Relaxed structures from a DFT study of one Na atom on free-standing monolayer 1H-WSe2 with two Se vacancies, one in each face and as close as they can be

They can include metastable forms and reference structures, such as a clean host or a free molecule. Learned potentials proposed many of the starting structures, and made any amorphous part.

A slab (NaSe52W27, net moment 1 μB), relaxed in r2SCAN+rVV10:
80
Lattice="14.8463 8.5715 0 -14.8463 8.5715 0 0 0 17" pbc="T T F"
Se -1.606 2.707 5.842
Se 1.603 2.705 5.842
Se -4.937 2.849 5.804
Se 4.934 2.849 5.804
Se -9.917 5.727 5.795
Se -6.6 5.718 5.803
Se -3.287 5.678 5.804
Se -0.001 5.668 5.82
Se 3.284 5.677 5.804
Se 6.597 5.717 5.803
Se 9.915 5.727 5.796
Se -11.648 8.576 5.794
Se -8.277 8.576 5.801
Se -4.946 8.572 5.805
Se -1.65 8.57 5.803
Se 1.647 8.57 5.803
Se 4.943 8.572 5.805
Se 8.274 8.576 5.801
Se 11.647 8.577 5.795
Se -6.596 11.431 5.8
Se 6.594 11.431 5.8
Se -3.275 11.466 5.798
Se -0.001 11.461 5.8
Se 3.273 11.466 5.798
Se -1.572 14.417 5.807
Se 1.572 14.416 5.806
W -0.002 3.737 7.472
W -3.288 3.767 7.471
W 3.285 3.766 7.471
W 6.595 3.807 7.464
W -11.57 6.695 7.463
W -8.263 6.67 7.463
W -4.939 6.657 7.467
W -1.657 6.654 7.467
W 1.654 6.654 7.467
W 4.936 6.656 7.467
W 8.261 6.67 7.463
W 11.568 6.696 7.463
W -13.363 9.298 7.476
W 13.361 9.302 7.476
W -9.94 9.522 7.466
W -6.61 9.523 7.463
W -3.293 9.546 7.462
W -0.001 9.538 7.462
W 3.291 9.545 7.462
W 6.607 9.522 7.463
W 9.938 9.522 7.466
W -4.94 12.395 7.461
W -1.624 12.443 7.46
W 1.622 12.443 7.46
W 4.937 12.395 7.461
W 8.249 12.379 7.464
W 0.001 15.568 7.46
Se -1.625 2.703 9.105
Se 1.622 2.7 9.105
Se -6.605 5.717 9.125
Se -3.292 5.684 9.133
Se -0.001 5.696 9.113
Se 3.289 5.683 9.133
Se 6.602 5.717 9.125
Se 9.915 5.724 9.127
Se -11.636 8.565 9.141
Se -8.273 8.575 9.126
Se -4.946 8.578 9.121
Se -1.652 8.581 9.123
Se 1.649 8.581 9.123
Se 4.944 8.577 9.121
Se 8.271 8.575 9.126
Se 11.634 8.567 9.14
Se -9.901 11.419 9.129
Se -6.593 11.432 9.124
Se 6.59 11.431 9.124
Se 9.898 11.419 9.129
Se -3.275 11.469 9.122
Se -0.001 11.463 9.12
Se 3.273 11.468 9.122
Se 4.929 14.295 9.127
Se -1.571 14.415 9.114
Se 1.571 14.413 9.115
Na -0.002 3.755 11.206

A slab (NaSe52W27, net moment 1 μB), relaxed in r2SCAN+rVV10:
80
Lattice="14.8463 8.5715 0 -14.8463 8.5715 0 0 0 17" pbc="T T F"
Se 1.57 2.708 5.78
Se -1.615 2.76 5.763
Se 4.918 2.839 5.77
Se -4.941 2.853 5.765
Se -9.912 5.725 5.769
Se -6.6 5.72 5.769
Se -3.292 5.69 5.766
Se -0.005 5.682 5.766
Se 3.276 5.665 5.769
Se 6.598 5.712 5.771
Se 9.933 5.743 5.774
Se -11.691 8.569 5.78
Se -8.289 8.578 5.77
Se -4.949 8.582 5.775
Se -1.652 8.568 5.772
Se 1.648 8.56 5.771
Se 4.946 8.562 5.774
Se 8.281 8.576 5.769
Se 11.677 8.607 5.786
Se -6.598 11.437 5.774
Se 0.001 11.444 5.784
Se 3.284 11.447 5.774
Se 6.595 11.428 5.771
Se -3.273 11.471 5.776
Se -1.546 14.42 5.808
Se 1.604 14.368 5.769
W -1.418 0.892 7.433
W 3.254 3.747 7.431
W -6.595 3.81 7.431
W -3.284 3.775 7.43
W -0.022 3.761 7.43
W 6.583 3.804 7.431
W -1.648 6.649 7.431
W 1.64 6.641 7.432
W 4.932 6.645 7.431
W -8.259 6.672 7.433
W -4.94 6.662 7.431
W 8.262 6.671 7.433
W 11.585 6.721 7.437
W -13.473 9.331 7.434
W -9.96 9.516 7.433
W -6.617 9.526 7.433
W -3.293 9.546 7.435
W 0 9.512 7.436
W 3.294 9.528 7.435
W 6.611 9.518 7.432
W 9.942 9.535 7.432
W -4.937 12.404 7.436
W -1.622 12.434 7.438
W 1.642 12.416 7.438
W 4.943 12.391 7.435
W 3.277 15.242 7.44
W 0.121 15.507 7.443
Se 1.568 2.713 9.082
Se -1.615 2.763 9.098
Se 4.918 2.842 9.092
Se -4.94 2.855 9.095
Se -9.901 5.724 9.102
Se -6.597 5.719 9.093
Se -3.292 5.687 9.094
Se -0.005 5.679 9.094
Se 3.276 5.664 9.092
Se 6.595 5.711 9.091
Se 9.924 5.742 9.095
Se -11.687 8.579 9.09
Se -8.287 8.579 9.094
Se -4.952 8.578 9.09
Se -1.656 8.559 9.095
Se 1.652 8.551 9.095
Se 4.949 8.559 9.09
Se 8.28 8.577 9.094
Se 11.673 8.616 9.082
Se -6.602 11.436 9.092
Se 0.002 11.426 9.083
Se 3.292 11.442 9.099
Se 6.6 11.427 9.093
Se -3.281 11.466 9.097
Se -1.559 14.427 9.068
Se 1.615 14.373 9.108
Na -0.058 13.318 11.237

A slab (NaSe52W27, net moment 1 μB), relaxed in r2SCAN+rVV10:
80
Lattice="14.8463 8.5715 0 -14.8463 8.5715 0 0 0 17" pbc="T T F"
Se -1.615 2.806 6.239
Se -4.938 2.876 6.249
Se -9.916 5.745 6.247
Se -3.295 5.72 6.25
Se -0.004 5.718 6.247
Se 0.001 11.466 6.25
Se 3.285 11.466 6.25
Se 1.602 14.379 6.238
Se 1.571 2.749 6.263
Se 4.917 2.864 6.256
Se -6.605 5.743 6.251
Se 3.28 5.694 6.254
Se 6.602 5.735 6.255
Se 9.936 5.761 6.254
Se -11.7 8.593 6.262
Se -8.296 8.602 6.254
Se -4.955 8.605 6.255
Se -1.653 8.597 6.251
Se 1.65 8.588 6.251
Se 4.953 8.585 6.255
Se 8.289 8.6 6.252
Se 11.687 8.624 6.266
Se 6.597 11.45 6.251
Se -6.6 11.459 6.255
Se -3.275 11.488 6.253
Se -1.555 14.42 6.267
W 1.361 0.805 7.915
W -1.402 0.942 7.902
W -6.596 3.833 7.913
W -3.284 3.806 7.912
W -0.022 3.802 7.912
W 3.256 3.777 7.917
W 6.586 3.827 7.916
W -11.584 6.688 7.913
W -8.267 6.693 7.914
W -4.946 6.689 7.913
W -1.649 6.681 7.913
W 1.642 6.673 7.914
W 4.938 6.671 7.915
W 8.27 6.694 7.914
W 11.605 6.726 7.911
W -9.968 9.54 7.917
W -6.621 9.549 7.915
W 6.616 9.541 7.914
W -3.297 9.568 7.914
W 0 9.551 7.913
W 3.298 9.552 7.913
W 9.952 9.557 7.913
W -4.935 12.423 7.914
W -1.615 12.45 7.914
W 1.633 12.433 7.913
W 4.94 12.411 7.913
W 0.098 15.497 7.903
Se -1.614 2.806 9.582
Se 1.567 2.754 9.568
Se -4.94 2.879 9.576
Se 4.921 2.866 9.577
Se -9.915 5.743 9.578
Se -6.604 5.743 9.574
Se -3.295 5.721 9.575
Se -0.005 5.721 9.578
Se 3.28 5.698 9.575
Se 6.603 5.737 9.574
Se 9.936 5.761 9.572
Se -11.697 8.587 9.569
Se -8.292 8.6 9.575
Se -4.955 8.604 9.572
Se -1.653 8.596 9.574
Se 1.65 8.589 9.575
Se 4.952 8.587 9.572
Se 8.288 8.6 9.575
Se 11.691 8.625 9.556
Se -6.598 11.458 9.574
Se -3.276 11.487 9.575
Se 0.002 11.463 9.576
Se 3.286 11.466 9.575
Se 6.597 11.45 9.574
Se -1.552 14.422 9.555
Se 1.604 14.379 9.583
Na 14.797 8.571 10.762
